Relaxed structures from a DFT study of the reaction O-SiMe3* + WF6 → O-WF5* + SiMe3F (inhibitor's displacement; following O-H* + SiMe3(NMe2) → O-SiMe3* + HNMe2; the grafted Si is bonded to one O of the surface) on α-cristobalite SiO2(101) with 4.9 single silanols per nm²

They can include metastable forms and reference structures, such as a clean host or a free molecule. Learned potentials proposed many of the starting structures, and made any amorphous part.

A slab (C3F6H24O64Si33W), relaxed in r2SCAN+rVV10 with the first 40 atoms held:
131
Lattice="12.8567 0 0 -2.0524 12.6918 0 0 0 27.5" pbc="T T F"
H 7.08 2.814 6
H 3.353 5.987 6
H -0.375 9.16 6
H 8.755 12.333 6
H 1.73 0.184 6.474
H 10.859 3.357 6.474
H 7.132 6.53 6.474
H 3.405 9.703 6.474
O 5.86 1.102 7.332
O 2.133 4.275 7.332
O 11.262 7.448 7.332
O 7.535 10.621 7.332
Si 6.589 2.542 7.355
Si 2.862 5.715 7.355
Si -0.866 8.888 7.355
Si 8.264 12.061 7.355
Si 2.254 0.294 7.843
O 9.266 0.518 7.774
Si 11.383 3.467 7.843
O 5.539 3.691 7.774
Si 7.656 6.64 7.843
O 1.812 6.864 7.774
Si 3.929 9.813 7.843
O 10.942 10.037 7.774
O 0 2.816 7.898
O 9.129 5.989 7.898
O 5.402 9.162 7.898
O 1.675 12.335 7.898
Si 5.232 0.017 8.345
O 2.383 1.84 8.29
Si 1.505 3.19 8.345
O 11.512 5.013 8.29
Si 10.634 6.363 8.345
O 7.785 8.186 8.29
Si 6.907 9.536 8.345
O 4.058 11.358 8.29
O 7.806 2.577 8.414
O 4.078 5.75 8.414
O 0.351 8.923 8.414
O 9.48 12.096 8.414
Si 9.106 1.721 8.851
O 10.409 2.675 8.865
Si 5.378 4.893 8.852
O 6.682 5.846 8.864
Si 1.65 8.065 8.852
O 2.953 9.018 8.864
Si 10.775 11.237 8.851
O -0.776 12.19 8.866
O 5.245 0.639 9.837
O 1.517 3.823 9.827
O 10.683 7.003 9.823
O 6.943 10.172 9.824
O 1.459 7.485 10.349
O 10.538 10.664 10.342
O 8.916 1.163 10.354
O 5.188 4.332 10.355
O 9.269 5.283 11.202
O 5.511 8.489 11.238
Si 4.621 0.388 11.308
O 0.124 2.124 11.284
Si 0.896 3.549 11.284
Si 10.024 6.715 11.259
Si 6.291 9.91 11.271
O 1.757 11.678 11.272
O -0.151 4.73 11.648
O 8.979 7.891 11.61
O 5.274 11.107 11.622
O 3.618 1.603 11.675
Si 9.423 1.333 11.882
Si 5.703 4.527 11.878
Si 1.961 7.695 11.875
Si 11.066 10.808 11.864
O -0.319 10.164 11.99
O 10.895 0.703 12.073
O 7.179 3.904 12.068
O 3.431 7.07 12.095
O 9.561 2.894 12.303
Si 8.718 4.269 12.345
O 5.823 6.088 12.282
O 2.069 9.25 12.276
O -1.66 12.359 12.304
O 5.801 0.376 12.408
Si 12.439 1.057 12.384
O 2.077 3.591 12.379
O 11.178 6.721 12.395
Si 4.969 7.456 12.367
O 7.462 9.906 12.387
Si 1.195 10.612 12.356
O 8.381 0.564 12.837
Si 3.407 2.758 12.792
Si -0.336 5.891 12.755
O 0.92 6.901 12.837
Si 8.764 9.022 12.752
O 10.05 9.999 12.834
Si 5.079 12.227 12.784
O 4.684 3.744 12.85
O 8.894 5.001 13.799
O 5.123 8.15 13.838
O 1.309 11.274 13.806
O -0.132 1.642 13.88
H -0.398 2.544 14.085
H 9.757 4.891 14.215
O -0.574 5.138 14.187
H 8.666 7.355 14.23
H 6.022 8.191 14.192
O 8.433 8.289 14.169
H 4.776 10.566 14.232
O 4.948 11.513 14.23
O 3.201 2.165 14.285
H 2.337 1.766 14.445
F 2.879 5.305 14.696
H -0.226 5.56 14.979
H 1.067 8.487 15.127
H -1.314 10.394 15.205
Si 1.09 10.946 15.421
H 2.704 9.057 15.452
H -1.095 12.117 15.5
C 1.653 9.193 15.721
C -0.729 11.123 15.772
F 1.547 3.556 16.147
H 3.169 12.054 16.128
H 3.876 0.496 16.154
F 1.046 6.043 16.368
C 2.111 12.159 16.379
W 2.605 5.024 16.485
F 4.102 3.99 16.603
H 1.54 8.917 16.773
H -0.948 10.968 16.832
F 3.55 6.55 16.863
H 1.997 11.998 17.454
F 2.291 4.815 18.285

A slab (C3F6H24O64Si33W), relaxed in r2SCAN+rVV10 with the first 40 atoms held:
131
Lattice="12.8567 0 0 -2.0524 12.6918 0 0 0 27.5" pbc="T T F"
H 7.08 2.814 6
H 3.353 5.987 6
H -0.375 9.16 6
H 8.755 12.333 6
H 1.73 0.184 6.474
H 10.859 3.357 6.474
H 7.132 6.53 6.474
H 3.405 9.703 6.474
O 5.86 1.102 7.332
O 2.133 4.275 7.332
O 11.262 7.448 7.332
O 7.535 10.621 7.332
Si 6.589 2.542 7.355
Si 2.862 5.715 7.355
Si -0.866 8.888 7.355
Si 8.264 12.061 7.355
Si 2.254 0.294 7.843
O 9.266 0.518 7.774
Si 11.383 3.467 7.843
O 5.539 3.691 7.774
Si 7.656 6.64 7.843
O 1.812 6.864 7.774
Si 3.929 9.813 7.843
O 10.942 10.037 7.774
O 0 2.816 7.898
O 9.129 5.989 7.898
O 5.402 9.162 7.898
O 1.675 12.335 7.898
Si 5.232 0.017 8.345
O 2.383 1.84 8.29
Si 1.505 3.19 8.345
O 11.512 5.013 8.29
Si 10.634 6.363 8.345
O 7.785 8.186 8.29
Si 6.907 9.536 8.345
O 4.058 11.358 8.29
O 7.806 2.577 8.414
O 4.078 5.75 8.414
O 0.351 8.923 8.414
O 9.48 12.096 8.414
Si 10.774 11.237 8.848
Si 9.107 1.719 8.853
O 10.408 2.676 8.863
Si 5.378 4.894 8.853
O 6.681 5.848 8.863
Si 1.65 8.066 8.854
O 2.953 9.02 8.864
O -0.775 12.188 8.866
O 5.257 0.63 9.84
O 1.528 3.827 9.827
O 10.666 7.011 9.82
O 6.935 10.179 9.821
O 10.524 10.654 10.332
O 8.934 1.141 10.351
O 5.188 4.337 10.359
O 1.457 7.498 10.355
O 0.105 2.141 11.249
O 9.197 5.349 11.216
O 5.464 8.531 11.236
Si 4.61 0.399 11.3
Si 0.868 3.57 11.271
Si 9.989 6.76 11.256
Si 6.264 9.942 11.263
O 1.737 11.695 11.288
O 3.617 1.633 11.628
O -0.16 4.768 11.613
O 8.967 7.962 11.592
O 5.26 11.16 11.595
Si 9.41 1.372 11.883
Si 5.671 4.555 11.89
Si 1.924 7.705 11.893
Si 11.043 10.831 11.853
O -0.348 10.18 11.997
O 10.88 0.762 12.148
O 7.14 3.939 12.129
O 3.4 7.101 12.132
O 9.526 2.943 12.233
O -1.666 12.392 12.245
O 5.784 6.121 12.273
O 2.028 9.265 12.296
O 5.766 0.399 12.433
Si 12.439 1.092 12.376
O 2.028 3.597 12.398
Si 8.688 4.313 12.36
O 11.146 6.766 12.388
Si 4.942 7.495 12.374
O 7.424 9.946 12.39
Si 1.162 10.63 12.366
Si -0.392 5.902 12.749
Si 8.735 9.073 12.749
O 8.351 0.614 12.839
Si 3.366 2.764 12.758
O 4.623 3.776 12.845
O 0.879 6.9 12.834
O 10.015 10.06 12.838
Si 5.064 12.258 12.776
O -0.16 1.743 13.85
O 8.913 5.006 13.82
O 5.137 8.201 13.834
O 1.261 11.308 13.818
H 0.756 1.72 14.162
O 3.02 2.072 14.193
H 9.798 4.904 14.196
O -0.74 5.199 14.176
H 6.039 8.199 14.183
O 8.394 8.338 14.161
H 4.839 10.561 14.202
O 4.931 11.52 14.211
H 8.714 7.436 14.278
H -0.331 4.348 14.367
H 3.59 1.355 14.489
F 8.358 12.396 14.948
F 10.123 2.303 15.106
H 1.157 8.461 15.145
H -1.353 10.251 15.166
Si 1.021 10.92 15.42
H 2.753 9.146 15.451
H -1.215 11.98 15.489
C 1.697 9.215 15.724
C -0.809 10.999 15.749
F 8.241 0.777 16.008
H 2.962 12.329 16.009
W 10.048 0.897 16.294
H 3.497 0.478 16.413
C 1.95 12.2 16.403
F 11.848 1.065 16.643
H 1.608 8.943 16.779
H -1.031 10.82 16.805
H 2.042 11.891 17.447
F 7.892 12.195 17.489
F 9.73 2.086 17.665

A slab (C3F6H24O64Si33W), relaxed in r2SCAN+rVV10 with the first 40 atoms held:
131
Lattice="12.8567 0 0 -2.0524 12.6918 0 0 0 27.5" pbc="T T F"
H 7.08 2.814 6
H 3.353 5.987 6
H -0.375 9.16 6
H 8.755 12.333 6
H 1.73 0.184 6.474
H 10.859 3.357 6.474
H 7.132 6.53 6.474
H 3.405 9.703 6.474
O 5.86 1.102 7.332
O 2.133 4.275 7.332
O 11.262 7.448 7.332
O 7.535 10.621 7.332
Si 6.589 2.542 7.355
Si 2.862 5.715 7.355
Si -0.866 8.888 7.355
Si 8.264 12.061 7.355
Si 2.254 0.294 7.843
O 9.266 0.518 7.774
Si 11.383 3.467 7.843
O 5.539 3.691 7.774
Si 7.656 6.64 7.843
O 1.812 6.864 7.774
Si 3.929 9.813 7.843
O 10.942 10.037 7.774
O 0 2.816 7.898
O 9.129 5.989 7.898
O 5.402 9.162 7.898
O 1.675 12.335 7.898
Si 5.232 0.017 8.345
O 2.383 1.84 8.29
Si 1.505 3.19 8.345
O 11.512 5.013 8.29
Si 10.634 6.363 8.345
O 7.785 8.186 8.29
Si 6.907 9.536 8.345
O 4.058 11.358 8.29
O 7.806 2.577 8.414
O 4.078 5.75 8.414
O 0.351 8.923 8.414
O 9.48 12.096 8.414
Si 9.101 1.721 8.846
O 10.41 2.668 8.867
Si 5.38 4.893 8.852
O 6.681 5.849 8.863
Si 1.651 8.066 8.851
O 2.953 9.021 8.864
Si 10.775 11.239 8.855
O -0.774 12.189 8.865
O 5.268 0.626 9.839
O 1.531 3.789 9.846
O 10.673 6.997 9.827
O 6.945 10.187 9.817
O 8.84 1.166 10.336
O 1.47 7.486 10.349
O 5.209 4.328 10.355
O 10.544 10.685 10.355
O 9.284 5.255 11.215
O 5.514 8.485 11.199
Si 4.637 0.386 11.302
O 0.146 2.102 11.315
Si 0.921 3.525 11.316
Si 10.021 6.696 11.265
Si 6.288 9.908 11.257
O 1.756 11.687 11.298
O 3.645 1.614 11.638
O 8.971 7.867 11.623
O 5.259 11.092 11.621
O -0.11 4.725 11.666
Si 9.394 1.303 11.845
O 10.865 0.649 11.916
Si 5.715 4.535 11.882
Si 1.969 7.693 11.876
Si 11.054 10.82 11.885
O -0.326 10.188 12.013
O 7.185 3.901 12.1
O 3.446 7.087 12.105
O 9.562 2.853 12.305
O 5.842 6.099 12.267
O 2.058 9.252 12.277
O 5.801 0.374 12.423
Si 12.364 1.043 12.368
O 2.09 3.559 12.432
Si 8.734 4.243 12.364
O 11.181 6.711 12.393
Si 4.991 7.467 12.351
O 7.457 9.9 12.374
Si 1.192 10.615 12.372
O -1.693 12.364 12.365
O 8.386 0.528 12.833
Si 3.439 2.731 12.794
O 4.669 3.779 12.845
Si -0.334 5.892 12.765
O 0.936 6.888 12.83
Si 8.752 9.012 12.75
O 10.042 9.983 12.833
Si 5.072 12.206 12.788
O 8.934 4.958 13.819
O 5.186 8.186 13.805
O 1.312 11.265 13.84
O 12.409 1.66 13.873
H 11.806 2.386 14.057
O 3.29 2.023 14.244
H 9.825 4.933 14.19
O -0.662 5.246 14.225
H 6.088 8.177 14.156
O 8.389 8.301 14.171
H 4.889 10.525 14.233
O 4.906 11.489 14.229
H 3.342 1.061 14.252
H 8.687 7.393 14.293
H 0.078 4.856 14.705
H 1.409 8.294 15.015
H -1.124 9.786 15.185
H 2.985 9.049 15.251
Si 1.148 10.726 15.418
H -1.204 11.518 15.504
F 1.421 3.82 15.577
C 1.946 9.053 15.588
C -0.676 10.599 15.765
F 1.312 1.196 16.145
H 3.081 12.01 16.222
H 3.671 0.294 16.36
C 2.019 11.978 16.477
H 1.937 8.738 16.635
F 12.22 2.83 16.696
H -0.867 10.391 16.821
W 1.167 2.761 17.078
F 2.973 2.752 17.379
H 1.933 11.714 17.535
F 1.01 4.292 18.089
F 0.835 1.802 18.606

A slab (C3F6H24O64Si33W), relaxed in r2SCAN+rVV10 with the first 40 atoms held:
131
Lattice="12.8567 0 0 -2.0524 12.6918 0 0 0 27.5" pbc="T T F"
H 7.08 2.814 6
H 3.353 5.987 6
H -0.375 9.16 6
H 8.755 12.333 6
H 1.73 0.184 6.474
H 10.859 3.357 6.474
H 7.132 6.53 6.474
H 3.405 9.703 6.474
O 5.86 1.102 7.332
O 2.133 4.275 7.332
O 11.262 7.448 7.332
O 7.535 10.621 7.332
Si 6.589 2.542 7.355
Si 2.862 5.715 7.355
Si -0.866 8.888 7.355
Si 8.264 12.061 7.355
Si 2.254 0.294 7.843
O 9.266 0.518 7.774
Si 11.383 3.467 7.843
O 5.539 3.691 7.774
Si 7.656 6.64 7.843
O 1.812 6.864 7.774
Si 3.929 9.813 7.843
O 10.942 10.037 7.774
O 0 2.816 7.898
O 9.129 5.989 7.898
O 5.402 9.162 7.898
O 1.675 12.335 7.898
Si 5.232 0.017 8.345
O 2.383 1.84 8.29
Si 1.505 3.19 8.345
O 11.512 5.013 8.29
Si 10.634 6.363 8.345
O 7.785 8.186 8.29
Si 6.907 9.536 8.345
O 4.058 11.358 8.29
O 7.806 2.577 8.414
O 4.078 5.75 8.414
O 0.351 8.923 8.414
O 9.48 12.096 8.414
Si 10.774 11.237 8.849
Si 9.108 1.72 8.853
O 10.408 2.677 8.864
Si 5.38 4.893 8.854
O 6.681 5.849 8.863
Si 1.65 8.065 8.853
O 2.952 9.02 8.864
O -0.775 12.188 8.866
O 5.244 0.635 9.836
O 1.524 3.821 9.83
O 10.667 7.014 9.818
O 6.928 10.179 9.823
O 1.458 7.487 10.35
O 10.526 10.655 10.333
O 8.936 1.153 10.355
O 5.209 4.333 10.362
O 9.206 5.337 11.204
O 5.464 8.526 11.237
Si 4.595 0.403 11.295
O 0.098 2.138 11.261
Si 0.863 3.565 11.275
Si 9.988 6.755 11.251
Si 6.263 9.937 11.268
O 1.717 11.702 11.289
O 3.609 1.64 11.63
O -0.162 4.767 11.617
O 8.959 7.949 11.589
O 5.257 11.146 11.619
Si 9.41 1.37 11.891
Si 5.683 4.555 11.897
Si 1.93 7.7 11.884
Si 11.044 10.828 11.855
O -0.349 10.173 12
O 3.403 7.092 12.131
O 10.876 0.748 12.151
O 7.152 3.942 12.165
O 9.536 2.939 12.257
O 5.794 6.122 12.273
O 2.036 9.262 12.272
O -1.668 12.386 12.254
O 5.76 0.396 12.412
Si 12.432 1.086 12.389
O 2.023 3.599 12.403
Si 8.706 4.316 12.365
O 11.145 6.767 12.383
Si 4.944 7.49 12.375
O 7.425 9.936 12.392
Si 1.163 10.622 12.363
Si -0.391 5.909 12.743
Si 8.736 9.062 12.747
O 8.338 0.618 12.832
Si 3.365 2.771 12.762
O 4.626 3.779 12.844
O 0.882 6.902 12.83
O 10.015 10.049 12.834
Si 5.053 12.264 12.779
O 8.96 5.034 13.811
O 5.136 8.19 13.838
O 1.273 11.273 13.825
O -0.177 1.738 13.862
H 9.866 4.97 14.146
H 0.736 1.711 14.18
O 3.026 2.093 14.204
O -0.749 5.219 14.177
H 6.035 8.176 14.193
O 8.4 8.325 14.159
O 4.903 11.567 14.233
H 8.721 7.423 14.273
H 4.858 10.605 14.255
H -0.301 4.399 14.404
H 3.661 1.452 14.54
F 5.906 1.789 14.883
H 1.268 8.383 15.11
F 6.432 4.315 15.243
H -1.269 10.092 15.18
F 8.364 2.541 15.25
H 2.86 9.102 15.343
Si 1.081 10.834 15.42
H -1.194 11.806 15.582
C 1.818 9.144 15.669
C -0.742 10.832 15.788
H 3.011 12.221 16.058
W 6.793 2.772 16.168
H 3.546 0.396 16.403
C 1.988 12.112 16.425
H 1.788 8.862 16.725
H -0.934 10.594 16.837
F 7.124 1.237 17.122
F 5.206 2.957 17.081
F 7.666 3.756 17.451
H 2.04 11.813 17.475

A slab (C3H24O64Si33), relaxed in r2SCAN+rVV10 with the first 40 atoms held:
124
Lattice="12.8567 0 0 -2.0524 12.6918 0 0 0 27.5" pbc="T T F"
H 7.08 2.814 6
H 3.353 5.987 6
H -0.375 9.16 6
H 8.755 12.333 6
H 1.73 0.184 6.474
H 10.859 3.357 6.474
H 7.132 6.53 6.474
H 3.405 9.703 6.474
O 5.86 1.102 7.332
O 2.133 4.275 7.332
O 11.262 7.448 7.332
O 7.535 10.621 7.332
Si 6.589 2.542 7.355
Si 2.862 5.715 7.355
Si -0.866 8.888 7.355
Si 8.264 12.061 7.355
Si 2.254 0.294 7.843
O 9.266 0.518 7.774
Si 11.383 3.467 7.843
O 5.539 3.691 7.774
Si 7.656 6.64 7.843
O 1.812 6.864 7.774
Si 3.929 9.813 7.843
O 10.942 10.037 7.774
O 0 2.816 7.898
O 9.129 5.989 7.898
O 5.402 9.162 7.898
O 1.675 12.335 7.898
Si 5.232 0.017 8.345
O 2.383 1.84 8.29
Si 1.505 3.19 8.345
O 11.512 5.013 8.29
Si 10.634 6.363 8.345
O 7.785 8.186 8.29
Si 6.907 9.536 8.345
O 4.058 11.358 8.29
O 7.806 2.577 8.414
O 4.078 5.75 8.414
O 0.351 8.923 8.414
O 9.48 12.096 8.414
Si 9.109 1.72 8.849
Si 1.647 8.065 8.85
Si 10.777 11.239 8.844
O 10.408 2.678 8.863
Si 5.377 4.892 8.854
O 6.68 5.848 8.864
O 2.953 9.017 8.866
O -0.773 12.19 8.865
O 5.265 0.623 9.845
O 1.546 3.843 9.817
O 10.646 7.01 9.824
O 6.931 10.156 9.835
O 8.951 1.133 10.346
O 1.421 7.487 10.341
O 10.545 10.661 10.33
O 5.186 4.319 10.352
O 0.156 2.129 11.219
Si 4.641 0.367 11.31
Si 0.902 3.565 11.263
O 9.233 5.347 11.264
Si 10.012 6.765 11.285
O 5.484 8.517 11.296
Si 6.299 9.916 11.297
O 1.807 11.644 11.304
O -0.14 4.741 11.624
O 5.297 11.137 11.642
O 3.626 1.575 11.66
O 8.997 7.962 11.658
Si -1.753 10.839 11.835
Si 9.473 1.361 11.862
Si 5.701 4.508 11.878
Si 1.947 7.646 11.861
O 3.421 7.01 12.004
O -0.296 10.158 11.953
O 10.941 0.736 12.103
O 7.172 3.879 12.07
O 9.582 2.927 12.224
O -1.581 12.398 12.229
O 5.813 6.07 12.278
O 2.079 9.199 12.297
O 5.804 0.378 12.439
Si 12.495 1.085 12.351
O 2.073 3.59 12.378
Si 8.706 4.278 12.367
O 11.201 6.769 12.38
Si 4.942 7.422 12.366
O 7.466 9.927 12.414
Si 1.215 10.569 12.36
O 8.431 0.593 12.83
Si 3.389 2.736 12.764
O 4.669 3.717 12.843
Si -0.362 5.88 12.757
O 0.929 6.855 12.84
Si 8.81 9.102 12.801
O 10.073 10.108 12.834
Si 5.117 12.276 12.78
O -0.135 1.754 13.821
O 1.299 11.211 13.832
O 8.832 4.902 13.859
O 5.131 7.983 13.879
H 0.78 1.753 14.138
H 4.716 8.819 14.114
O 3.007 2.078 14.206
H 9.72 5.071 14.194
O -0.712 5.183 14.184
O 4.945 11.588 14.249
H -0.386 4.289 14.333
O 8.694 8.484 14.289
H 3.539 1.342 14.524
H 7.992 7.847 14.45
H 5.738 11.57 14.79
H -0.672 9.025 14.878
H 2.404 8.586 15.146
H -1.379 10.58 15.3
Si 1.099 10.677 15.398
C -0.574 9.884 15.548
H 3.431 9.949 15.646
C 2.459 9.469 15.787
H 2.504 0.225 16.255
H 2.213 12.685 16.317
C 1.245 12.196 16.465
H -0.748 9.525 16.565
H 2.402 9.125 16.822
H 1.176 11.94 17.524

A slab (F5H15O64Si32W), relaxed in r2SCAN+rVV10 with the first 40 atoms held:
117
Lattice="12.8567 0 0 -2.0524 12.6918 0 0 0 27.5" pbc="T T F"
H 7.08 2.814 6
H 3.353 5.987 6
H -0.375 9.16 6
H 8.755 12.333 6
H 1.73 0.184 6.474
H 10.859 3.357 6.474
H 7.132 6.53 6.474
H 3.405 9.703 6.474
O 5.86 1.102 7.332
O 2.133 4.275 7.332
O 11.262 7.448 7.332
O 7.535 10.621 7.332
Si 6.589 2.542 7.355
Si 2.862 5.715 7.355
Si -0.866 8.888 7.355
Si 8.264 12.061 7.355
Si 2.254 0.294 7.843
O 9.266 0.518 7.774
Si 11.383 3.467 7.843
O 5.539 3.691 7.774
Si 7.656 6.64 7.843
O 1.812 6.864 7.774
Si 3.929 9.813 7.843
O 10.942 10.037 7.774
O 0 2.816 7.898
O 9.129 5.989 7.898
O 5.402 9.162 7.898
O 1.675 12.335 7.898
Si 5.232 0.017 8.345
O 2.383 1.84 8.29
Si 1.505 3.19 8.345
O 11.512 5.013 8.29
Si 10.634 6.363 8.345
O 7.785 8.186 8.29
Si 6.907 9.536 8.345
O 4.058 11.358 8.29
O 7.806 2.577 8.414
O 4.078 5.75 8.414
O 0.351 8.923 8.414
O 9.48 12.096 8.414
Si 10.774 11.239 8.849
Si 9.107 1.72 8.853
O 10.409 2.675 8.864
Si 5.38 4.894 8.852
O 6.681 5.849 8.862
Si 1.65 8.063 8.851
O 2.948 9.024 8.865
O -0.772 12.185 8.868
O 5.234 0.624 9.845
O 1.53 3.82 9.827
O 10.675 7.013 9.818
O 6.934 10.187 9.818
O 1.464 7.478 10.347
O 10.528 10.67 10.34
O 8.92 1.154 10.353
O 5.204 4.328 10.354
O 9.255 5.313 11.211
O 5.465 8.528 11.211
Si 4.621 0.431 11.324
O 0.139 2.122 11.273
Si 0.887 3.56 11.28
Si 10.015 6.742 11.259
Si 6.266 9.936 11.259
O 1.738 11.721 11.354
O -0.156 4.749 11.613
O 8.976 7.928 11.598
O 5.258 11.143 11.611
O 3.632 1.654 11.677
Si 9.423 1.348 11.882
Si 5.711 4.559 11.877
Si 1.949 7.658 11.881
Si 11.03 10.828 11.866
O -0.352 10.17 11.995
O 10.898 0.727 12.084
O 7.177 3.933 12.109
O 3.431 7.077 12.117
O 5.837 6.128 12.238
O 9.551 2.911 12.272
O 2.045 9.234 12.261
Si 1.165 10.571 12.314
O -1.655 12.375 12.299
O 5.794 0.416 12.43
Si 12.44 1.081 12.392
O 2.056 3.624 12.391
Si 8.725 4.293 12.363
O 11.177 6.765 12.384
Si 4.972 7.486 12.356
O 7.431 9.924 12.379
Si 8.734 9.043 12.749
O 8.38 0.575 12.837
Si 3.393 2.811 12.796
O 4.665 3.807 12.848
Si -0.375 5.882 12.752
O 0.909 6.868 12.831
O 10.015 10.033 12.839
Si 5.072 12.248 12.789
O 8.939 5.006 13.814
O 5.168 8.186 13.814
O -0.231 1.756 13.859
O 1.247 11.139 13.864
H 9.83 4.94 14.186
O -0.732 5.178 14.173
H 6.063 8.159 14.181
O 8.374 8.315 14.157
O 4.864 11.54 14.224
O 3.06 2.192 14.25
H 8.713 7.424 14.299
H 4.896 10.58 14.282
H 0.561 1.517 14.356
H -0.326 4.326 14.366
H 3.74 1.737 14.756
F -0.318 12.476 15.526
F 4.297 0.133 15.679
W 1.134 11.328 15.685
F -0.016 9.893 15.797
F 2.594 10.239 15.947
F 0.995 11.494 17.522

A slab (F5H15O64Si32W), relaxed in r2SCAN+rVV10 with the first 40 atoms held:
117
Lattice="12.8567 0 0 -2.0524 12.6918 0 0 0 27.5" pbc="T T F"
H 7.08 2.814 6
H 3.353 5.987 6
H -0.375 9.16 6
H 8.755 12.333 6
H 1.73 0.184 6.474
H 10.859 3.357 6.474
H 7.132 6.53 6.474
H 3.405 9.703 6.474
O 5.86 1.102 7.332
O 2.133 4.275 7.332
O 11.262 7.448 7.332
O 7.535 10.621 7.332
Si 6.589 2.542 7.355
Si 2.862 5.715 7.355
Si -0.866 8.888 7.355
Si 8.264 12.061 7.355
Si 2.254 0.294 7.843
O 9.266 0.518 7.774
Si 11.383 3.467 7.843
O 5.539 3.691 7.774
Si 7.656 6.64 7.843
O 1.812 6.864 7.774
Si 3.929 9.813 7.843
O 10.942 10.037 7.774
O 0 2.816 7.898
O 9.129 5.989 7.898
O 5.402 9.162 7.898
O 1.675 12.335 7.898
Si 5.232 0.017 8.345
O 2.383 1.84 8.29
Si 1.505 3.19 8.345
O 11.512 5.013 8.29
Si 10.634 6.363 8.345
O 7.785 8.186 8.29
Si 6.907 9.536 8.345
O 4.058 11.358 8.29
O 7.806 2.577 8.414
O 4.078 5.75 8.414
O 0.351 8.923 8.414
O 9.48 12.096 8.414
Si 1.646 8.063 8.847
Si 10.776 11.239 8.846
Si 9.107 1.719 8.855
O 10.409 2.674 8.863
Si 5.379 4.895 8.853
O 6.681 5.849 8.863
O 2.95 9.019 8.868
O -0.77 12.186 8.867
O 5.243 0.627 9.844
O 1.545 3.823 9.825
O 10.675 7.016 9.817
O 6.943 10.155 9.834
O 1.413 7.471 10.332
O 10.54 10.668 10.335
O 8.923 1.154 10.355
O 5.2 4.341 10.361
O 0.171 2.101 11.25
O 9.281 5.298 11.208
Si 4.658 0.402 11.329
Si 0.911 3.539 11.277
Si 10.033 6.731 11.264
O 5.49 8.514 11.273
Si 6.319 9.909 11.299
O 1.821 11.666 11.351
O -0.141 4.713 11.623
O 8.993 7.905 11.629
O 5.317 11.123 11.647
O 3.634 1.59 11.703
Si 1.945 7.609 11.85
Si 9.45 1.342 11.878
Si 5.715 4.537 11.885
Si 11.07 10.824 11.851
O 3.423 6.986 11.98
O -0.309 10.163 11.951
O 10.927 0.717 12.053
O 7.191 3.924 12.084
O 9.571 2.904 12.277
O 5.813 6.095 12.314
Si 4.93 7.446 12.346
O 2.071 9.175 12.265
Si 1.21 10.527 12.299
O -1.611 12.37 12.287
O 5.843 0.415 12.421
Si 12.468 1.065 12.371
O 2.083 3.594 12.386
Si 8.738 4.282 12.355
O 11.208 6.744 12.375
O 7.485 9.885 12.414
O 8.425 0.565 12.849
Si 3.406 2.765 12.804
O 4.689 3.747 12.848
Si -0.36 5.849 12.757
O 0.936 6.822 12.834
Si 8.805 9.024 12.794
O 10.067 10.042 12.831
Si 5.112 12.244 12.803
O -0.213 1.75 13.836
O 8.917 5.001 13.808
O 5.026 8.204 13.785
O 1.276 11.096 13.851
H 9.807 4.974 14.186
O -0.722 5.149 14.179
O 8.642 8.326 14.238
O 4.855 11.558 14.241
O 3.067 2.172 14.269
H 8.606 7.364 14.266
H 5.079 10.628 14.349
H 0.557 1.486 14.353
H -0.35 4.277 14.353
H 4.946 7.691 14.591
H 3.737 1.693 14.767
F -0.323 12.413 15.499
F 4.285 0.079 15.696
F -0.016 9.828 15.749
W 1.13 11.268 15.67
F 2.59 10.178 15.949
F 0.964 11.414 17.507
